Relaxed surfaces of NbScZr2Fe8 (P-4m2)

Miller indices refer to the conventional cell with roughly a = 5.0 Å, c = 7.0 Å. A slab's termination, or an adsorbate's site, needn't be the most stable one. Unless it was free, the lattice is the bulk crystal's, which may come from another functional.

A (001) slab (16 Fe, 2 Nb, 2 Sc and 4 Zr atoms, net moment 31.1 μB), relaxed in r2SCAN+rVV10 with the first 9 atoms held:
24
Lattice="4.9582 0 0 0 4.9582 0 0 0 28.1123" pbc="T T F"
Fe 2.479 1.231 11.861
Fe 2.479 3.727 11.861
Zr 0 2.479 12.759
Fe 1.234 0 13.611
Fe 3.724 0 13.611
Sc 2.479 2.479 14.502
Fe 0 1.234 15.393
Fe 0 3.724 15.393
Zr 2.479 0 16.244
Sc 2.479 2.479 7.495
Fe 0 1.246 8.436
Fe 0 3.713 8.436
Zr 2.479 0 9.296
Fe 1.242 2.479 10.136
Fe 3.716 2.479 10.136
Nb 0 0 11.017
Fe 1.223 2.479 17.151
Fe 3.736 2.479 17.151
Nb 0 0 18.005
Fe 2.479 1.24 18.855
Fe 2.479 3.718 18.855
Zr 0 2.479 19.8
Fe 1.211 0 20.488
Fe 3.747 0 20.488

A (100) slab (24 Fe, 3 Nb, 3 Sc and 6 Zr atoms, net moment 46.1 μB), relaxed in r2SCAN+rVV10 with the first 12 atoms held:
36
Lattice="4.9582 0 0 0 7.0016 0 0 0 28.6299" pbc="T T F"
Fe 0 2.61 12.458
Fe 2.479 6.142 12.461
Nb 0 0 13.693
Zr 2.479 1.758 13.693
Fe 1.234 4.392 13.693
Fe 3.724 4.392 13.693
Fe 0 2.61 14.927
Fe 2.479 6.142 14.924
Fe 1.231 0.86 16.172
Fe 3.727 0.86 16.172
Sc 2.479 3.501 16.172
Zr 0 5.244 16.172
Fe 0 2.37 7.58
Fe 2.479 6.255 7.606
Zr 2.479 1.811 8.689
Fe 1.226 4.394 8.717
Fe 3.732 4.394 8.717
Nb 0 6.957 8.802
Fe 0 2.625 9.942
Fe 2.479 6.13 9.959
Fe 1.234 0.866 11.203
Fe 3.724 0.866 11.203
Sc 2.479 3.492 11.211
Zr 0 5.236 11.237
Fe 0 2.621 17.408
Fe 2.479 6.127 17.409
Nb 0 0.009 18.623
Zr 2.479 1.756 18.628
Fe 1.238 4.386 18.67
Fe 3.72 4.386 18.67
Fe 0 2.67 19.91
Fe 2.479 6.087 19.906
Fe 1.237 0.859 20.962
Fe 3.721 0.859 20.962
Zr 0 5.335 21.059
Sc 2.479 3.406 21.156

A (101) slab (24 Fe, 3 Nb, 3 Sc and 6 Zr atoms, net moment 47.7 μB), relaxed in r2SCAN+rVV10 with the first 12 atoms held:
36
Lattice="4.9582 0 0 0 8.5795 0 0 0 25.6396" pbc="T T F"
Fe 0 7.131 11.546
Fe 1.234 0.719 11.569
Fe 3.724 0.719 11.569
Fe 2.479 2.858 11.575
Fe 1.231 4.983 11.551
Fe 3.727 4.983 11.551
Nb 0 2.849 13.077
Sc 2.479 7.138 13.077
Fe 2.479 1.435 13.585
Fe 0 5.692 13.578
Zr 2.479 4.283 14.093
Zr 0 8.56 14.084
Fe 0 1.433 7.55
Fe 1.221 3.595 7.581
Fe 3.737 3.595 7.581
Fe 2.479 5.728 7.613
Fe 1.24 7.821 7.586
Fe 3.718 7.821 7.586
Sc 2.479 1.425 8.912
Nb 0 5.709 8.888
Fe 2.479 4.287 9.544
Fe 0 8.571 9.531
Zr 0 2.852 10.047
Zr 2.479 7.143 10.06
Fe 1.244 2.132 15.609
Fe 3.714 2.132 15.609
Fe 0 4.283 15.636
Fe 1.237 6.423 15.621
Fe 3.721 6.423 15.621
Fe 2.479 8.578 15.605
Nb 0 0.022 17.011
Sc 2.479 4.271 17.122
Fe 0 2.79 17.625
Fe 2.479 7.189 17.619
Zr 2.479 1.329 18.077
Zr 0 5.834 18.077

A (102) slab (32 Fe, 4 Nb, 4 Sc and 8 Zr atoms, net moment 62.5 μB), relaxed in r2SCAN+rVV10 with the first 18 atoms held:
48
Lattice="4.9582 0 0 0 12.1392 0 0 0 25.7279" pbc="T T F"
Fe 1.234 10.622 11.104
Fe 3.724 10.622 11.104
Fe 2.479 0.498 11.823
Zr 2.479 5.052 11.812
Fe 0 6.552 11.796
Sc 2.479 8.083 11.806
Fe 1.231 2.509 12.508
Fe 3.727 2.509 12.508
Fe 0 4.535 13.22
Zr 0 9.088 13.229
Fe 2.479 10.625 13.243
Nb 0 12.127 13.236
Fe 1.234 6.572 13.963
Fe 3.724 6.572 13.963
Zr 2.479 1.002 14.672
Fe 0 2.502 14.656
Sc 2.479 4.032 14.665
Fe 2.479 8.587 14.682
Zr 0 5.014 7.497
Fe 2.479 6.631 7.521
Fe 0 0.583 7.617
Nb 0 7.946 7.801
Fe 1.203 2.578 8.318
Fe 3.755 2.578 8.318
Sc 2.479 0.053 8.821
Fe 0 10.627 8.914
Fe 2.479 4.567 8.95
Zr 2.479 9.091 8.978
Fe 1.24 6.545 9.678
Fe 3.719 6.545 9.678
Zr 0 0.987 10.374
Fe 2.479 2.545 10.396
Nb 0 4.055 10.376
Fe 0 8.594 10.375
Fe 1.247 10.617 15.38
Fe 3.712 10.617 15.38
Fe 0 0.497 16.095
Fe 2.479 6.566 16.087
Nb 0 8.087 16.068
Zr 0 4.989 16.208
Fe 1.274 2.501 16.755
Fe 3.684 2.501 16.755
Fe 0 10.538 17.4
Fe 2.479 4.524 17.541
Zr 2.479 9.129 17.478
Sc 2.479 0.097 17.643
Fe 1.25 6.663 18.078
Fe 3.708 6.663 18.078

A (211) slab (40 Fe, 5 Nb, 5 Sc and 10 Zr atoms, net moment 77 μB), relaxed in r2SCAN+rVV10 with the first 22 atoms held:
60
Lattice="8.5795 0 0 -2.8485 9.4909 0 0 0 24.7862" pbc="T T F"
Fe -0.01 2.605 10.929
Fe -1.417 7.326 10.944
Zr 4.279 1.301 11.728
Zr 2.868 6.039 11.732
Fe 7.128 0.868 11.993
Fe 2.13 3.25 11.994
Fe 6.445 3.236 12.006
Fe 5.736 5.608 11.997
Fe 0.731 7.973 11.992
Fe 4.995 7.99 11.985
Sc 1.424 0.435 12.259
Nb 0 5.181 12.259
Fe 2.856 8.645 13.043
Fe 4.297 3.875 13.058
Zr 0.002 2.589 13.846
Zr -1.435 7.342 13.842
Fe 2.871 2.157 14.111
Fe 2.13 4.539 14.099
Fe 6.445 4.523 14.106
Fe 1.414 6.909 14.107
Fe 0.731 9.276 14.12
Fe 4.995 9.29 14.108
Zr 2.861 3.441 7.505
Zr 1.427 8.222 7.517
Fe 2.054 0.675 7.828
Fe 6.46 0.683 7.817
Fe 5.756 3.043 7.825
Fe 0.666 5.331 7.829
Fe 4.942 5.372 7.864
Sc -1.501 7.323 7.887
Fe 4.184 7.816 7.941
Nb 0.031 2.597 8.202
Fe 4.285 1.296 8.795
Fe 2.828 6.027 8.82
Zr 7.137 4.769 9.636
Zr -2.84 9.48 9.647
Fe 0.011 9.042 9.846
Fe 6.42 1.932 9.881
Fe 2.152 1.957 9.876
Fe 1.421 4.32 9.896
Fe 0.7 6.695 9.862
Fe 5.001 6.69 9.887
Sc 4.283 3.879 10.153
Nb 2.847 8.628 10.157
Nb 5.707 1.726 14.348
Sc 4.287 6.48 14.361
Fe 1.43 0.432 15.189
Fe -0.004 5.18 15.178
Zr 4.294 3.901 15.975
Zr 2.89 8.637 15.999
Fe 7.828 1.106 16.149
Fe 7.128 3.416 16.137
Fe 3.594 1.069 16.203
Fe 2.139 5.857 16.208
Fe 6.443 5.859 16.195
Fe 5.745 8.18 16.205
Nb -0.044 7.757 16.359
Sc 1.34 3.008 16.626
Fe 5.708 1.732 17.121
Fe 4.296 6.474 17.173

A (103) slab (40 Fe, 5 Nb, 5 Sc and 10 Zr atoms, net moment 77.3 μB), relaxed in r2SCAN+rVV10 with the first 22 atoms held:
60
Lattice="4.9582 0 0 0 16.4402 0 0 0 24.7904" pbc="T T F"
Fe 0 2.977 10.922
Fe 2.479 11.198 10.955
Zr 0 7.458 11.723
Zr 2.479 15.685 11.737
Fe 0 0.724 11.982
Fe 1.234 4.852 12.008
Fe 3.724 4.852 12.008
Fe 2.479 8.969 12.004
Fe 1.231 13.059 11.981
Fe 3.727 13.059 11.981
Sc 2.479 2.23 12.258
Nb 0 10.45 12.258
Fe 0 14.931 13.034
Fe 2.479 6.712 13.067
Zr 0 2.972 13.835
Zr 2.479 11.199 13.849
Fe 1.234 0.366 14.12
Fe 3.724 0.366 14.12
Fe 2.479 4.483 14.116
Fe 1.231 8.573 14.092
Fe 3.727 8.573 14.092
Fe 0 12.678 14.094
Zr 0 0.054 7.5
Zr 2.479 8.155 7.505
Fe 2.479 1.633 7.804
Fe 1.253 5.538 7.831
Fe 3.705 5.538 7.831
Fe 0 9.691 7.818
Sc 2.479 11.248 7.89
Fe 1.22 13.901 7.907
Fe 3.738 13.901 7.907
Nb 0 2.958 8.199
Fe 0 7.444 8.801
Fe 2.479 15.744 8.816
Zr 0 11.937 9.629
Zr 2.479 3.732 9.667
Fe 1.236 1.11 9.874
Fe 3.723 1.11 9.874
Fe 0 5.231 9.882
Fe 1.251 9.339 9.858
Fe 3.707 9.339 9.858
Fe 2.479 13.459 9.899
Nb 0 14.963 10.131
Sc 2.479 6.723 10.164
Nb 0 5.96 14.341
Sc 2.479 14.198 14.362
Fe 0 10.443 15.135
Fe 2.479 2.223 15.218
Zr 2.479 6.689 15.962
Zr 0 14.905 16.008
Fe 1.209 4.1 16.175
Fe 3.749 4.1 16.175
Fe 0 8.17 16.163
Fe 1.269 12.317 16.162
Fe 3.689 12.317 16.162
Fe 2.479 16.426 16.244
Nb 0 1.521 16.352
Sc 2.479 9.764 16.6
Fe 0 5.964 17.111
Fe 2.479 14.175 17.172

A (201) slab (40 Fe, 5 Nb, 5 Sc and 10 Zr atoms, net moment 77.8 μB), relaxed in r2SCAN+rVV10 with the first 24 atoms held:
60
Lattice="4.9582 0 0 0 14.8552 0 0 0 26.4004" pbc="T T F"
Zr 2.479 6.602 11.011
Fe 2.479 3.723 11.298
Fe 2.479 11.146 11.313
Sc 2.479 0.818 11.592
Fe 1.234 9.085 11.89
Fe 3.724 9.085 11.89
Zr 0 2.46 12.174
Fe 0 6.993 12.458
Fe 0 14.417 12.468
Nb 0 11.545 12.761
Fe 1.231 4.929 13.048
Fe 3.727 4.929 13.048
Zr 2.479 13.203 13.348
Fe 2.479 2.891 13.65
Fe 2.479 10.324 13.634
Sc 2.479 7.418 13.929
Fe 1.234 0.83 14.227
Fe 3.724 0.83 14.227
Zr 0 9.061 14.511
Fe 0 6.162 14.805
Fe 0 13.594 14.795
Nb 0 3.29 15.098
Fe 1.231 11.529 15.385
Fe 3.727 11.529 15.385
Zr 0 3.966 7.642
Fe 0 1.021 7.856
Fe 0 8.549 7.877
Nb 0 13.294 8.349
Fe 1.214 6.471 8.437
Fe 3.744 6.471 8.437
Zr 2.479 0.137 8.628
Fe 2.479 12.057 8.944
Fe 2.479 4.504 8.983
Sc 2.479 9.031 9.123
Fe 1.232 2.48 9.556
Fe 3.726 2.48 9.556
Zr 0 10.729 9.843
Fe 0 7.828 10.116
Fe 0 0.416 10.17
Nb 0 4.921 10.461
Fe 1.245 13.211 10.728
Fe 3.713 13.211 10.728
Zr 2.479 4.971 15.67
Fe 2.479 2.056 15.971
Fe 2.479 9.49 15.971
Sc 2.479 14.002 16.247
Fe 1.234 7.419 16.593
Fe 3.724 7.419 16.593
Zr 0 0.837 16.949
Fe 0 5.358 17.136
Fe 0 12.685 17.193
Nb 0 9.76 17.356
Fe 1.259 3.36 17.629
Fe 3.7 3.36 17.629
Zr 2.479 11.508 18.029
Fe 2.479 8.734 18.23
Fe 2.479 1.245 18.294
Sc 2.479 5.789 18.589
Fe 1.291 13.994 18.773
Fe 3.667 13.994 18.773

A (111) slab (32 Fe, 4 Nb, 4 Sc and 8 Zr atoms, net moment 60.8 μB), relaxed in r2SCAN+rVV10 with the first 18 atoms held:
48
Lattice="7.012 0 0 3.506 7.8304 0 0 0 27.1583" pbc="T T F"
Zr 5.259 5.478 11.422
Fe 0.873 0.397 11.814
Fe 2.624 4.285 11.799
Nb 7.012 3.121 12.202
Fe 2.624 1.957 12.606
Fe 7.885 5.845 12.591
Zr 5.259 0.764 12.983
Fe 4.388 3.495 13.376
Fe 6.139 7.439 13.388
Sc 3.506 6.251 13.77
Fe 0.882 1.177 14.163
Fe 6.139 5.064 14.151
Zr 1.753 3.908 14.557
Fe 6.13 2.715 14.934
Fe 7.885 6.657 14.949
Nb 3.506 1.551 15.337
Fe 6.13 0.387 15.741
Fe 4.379 4.276 15.725
Sc 6.809 1.774 7.517
Fe 2.628 0.361 7.977
Fe 8.118 4.285 8.04
Zr 8.729 7.011 8.323
Fe 4.343 1.938 8.72
Fe 6.114 5.838 8.682
Nb 3.527 4.661 9.195
Fe 4.339 7.408 9.348
Fe 6.131 3.515 9.438
Zr 1.732 2.291 9.837
Fe 6.128 1.162 10.229
Fe 7.879 5.072 10.249
Sc 6.998 7.811 10.655
Fe 4.391 2.724 11.043
Fe 9.647 6.636 11.007
Zr 5.271 7.023 16.07
Fe 0.88 1.935 16.525
Fe 2.628 5.867 16.526
Sc 7.008 4.679 16.889
Fe 2.622 3.51 17.311
Fe 7.885 7.421 17.299
Zr 5.179 2.389 17.766
Fe 2.636 1.145 18.07
Fe 4.394 5.143 18.085
Nb 3.525 7.814 18.337
Fe 7.824 2.685 18.825
Fe 6.154 6.641 18.828
Zr 8.829 5.377 19.234
Fe 4.662 0.253 19.532
Fe 6.206 4.335 19.538

A (210) slab (40 Fe, 5 Nb, 5 Sc and 10 Zr atoms, net moment 77.5 μB), relaxed in r2SCAN+rVV10 with the first 24 atoms held:
60
Lattice="7.0016 0 0 0 11.0869 0 0 0 25.5435" pbc="T T F"
Zr 1.758 0 10.833
Fe 2.61 2.769 10.829
Sc 3.501 5.543 10.833
Fe 2.61 8.318 10.838
Fe 0.86 4.428 11.391
Fe 4.392 9.974 11.39
Fe 6.142 0.551 11.935
Zr 5.244 3.326 11.942
Fe 6.142 6.101 11.949
Nb 0 8.87 11.942
Fe 0.86 2.225 12.493
Fe 4.392 7.766 12.494
Fe 2.61 9.422 13.046
Sc 3.501 1.109 13.051
Fe 2.61 3.883 13.055
Zr 1.758 6.652 13.051
Fe 4.392 5.539 13.607
Fe 0.86 11.08 13.609
Fe 6.142 1.667 14.167
Nb 0 4.435 14.159
Fe 6.142 7.203 14.152
Zr 5.244 9.978 14.159
Fe 4.392 3.331 14.711
Fe 0.86 8.877 14.71
Zr 5.184 1.101 7.572
Fe 6.152 9.376 7.655
Fe 6.27 3.696 7.755
Nb 0.094 6.547 7.839
Fe 4.487 5.578 8.087
Fe 0.776 0.104 8.153
Zr 1.888 4.347 8.533
Sc 3.35 9.902 8.454
Fe 2.646 1.611 8.66
Fe 2.572 7.118 8.655
Fe 4.399 3.299 9.16
Fe 0.863 8.872 9.192
Nb 0.023 2.233 9.729
Fe 6.153 4.991 9.72
Zr 5.198 7.796 9.747
Fe 6.1 10.545 9.722
Fe 4.378 1.095 10.273
Fe 0.879 6.645 10.311
Zr 1.779 2.221 15.247
Fe 2.66 4.98 15.285
Sc 3.506 7.758 15.252
Fe 2.596 10.518 15.282
Fe 0.876 6.648 15.83
Fe 4.389 1.104 15.851
Nb 6.941 0.049 16.324
Fe 6.135 2.792 16.344
Zr 5.32 5.584 16.433
Fe 6.107 8.372 16.379
Fe 0.913 4.359 16.833
Fe 4.348 9.967 16.903
Fe 2.517 0.518 17.419
Fe 2.657 6.104 17.433
Zr 1.684 8.839 17.462
Sc 3.539 3.229 17.559
Fe 0.842 2.147 17.877
Fe 4.28 7.79 17.932

A (113) slab (48 Fe, 6 Nb, 6 Sc and 12 Zr atoms, net moment 92.4 μB), relaxed in r2SCAN+rVV10 with the first 26 atoms held:
72
Lattice="7.012 0 0 3.506 12.6353 0 0 0 26.6321" pbc="T T F"
Fe 0.882 0.704 11.361
Fe 6.139 7.04 11.386
Zr 8.765 8.245 11.607
Fe 4.379 3.134 11.845
Fe 6.13 9.467 11.872
Nb 3.506 10.678 12.099
Fe 6.13 11.889 12.326
Fe 7.885 5.587 12.353
Zr 5.259 0.476 12.591
Fe 2.633 1.681 12.812
Fe 4.388 8.017 12.837
Sc 7.012 2.901 13.07
Fe 2.633 4.121 13.328
Fe 7.894 10.42 13.304
Zr 5.259 5.326 13.55
Fe 0.873 0.216 13.788
Fe 2.624 6.549 13.815
Nb 7.012 7.76 14.042
Fe 4.379 2.668 14.296
Fe 2.624 8.971 14.269
Zr 5.259 10.193 14.534
Fe 7.894 5.099 14.78
Fe 9.645 11.398 14.755
Sc 7.012 12.618 15.013
Fe 4.388 7.502 15.247
Fe 6.139 1.203 15.271
Fe 2.72 0.322 7.665
Zr 5.346 1.385 7.782
Fe 2.642 2.642 8.104
Fe 4.33 8.959 8.054
Nb 7.036 3.819 8.401
Fe 2.576 5.063 8.528
Fe 7.891 11.503 8.521
Zr 5.215 6.273 8.696
Fe 0.881 1.272 8.98
Fe 2.654 7.499 9.04
Sc 7.073 8.766 9.052
Fe 4.441 3.623 9.351
Fe 9.634 9.958 9.487
Zr 5.194 11.199 9.608
Fe 7.858 6.052 9.853
Fe 9.644 12.402 9.932
Nb 3.529 0.968 10.175
Fe 6.127 2.176 10.411
Fe 4.411 8.491 10.392
Zr 1.794 3.388 10.715
Fe 6.133 4.605 10.884
Fe 7.871 10.926 10.876
Sc 3.515 5.813 11.143
Zr 1.756 2.427 15.46
Fe 7.91 9.936 15.747
Fe 6.134 3.635 15.754
Nb 3.502 4.832 15.942
Fe 6.14 6.032 16.211
Fe 4.376 12.367 16.245
Zr 8.763 7.265 16.479
Fe 4.376 2.185 16.704
Fe 6.134 8.466 16.713
Sc 3.613 9.671 17.129
Fe 6.115 10.935 17.197
Fe 7.865 4.605 17.276
Zr 8.716 12.096 17.455
Fe 4.395 6.896 17.595
Fe 2.653 0.745 17.665
Nb 7.021 1.905 17.786
Fe 2.612 3.143 18.114
Fe 7.881 9.445 18.057
Zr 5.228 4.318 18.378
Fe 2.656 5.544 18.517
Fe 4.322 12.123 18.609
Sc 6.831 6.943 18.845
Fe 4.613 1.709 19.014
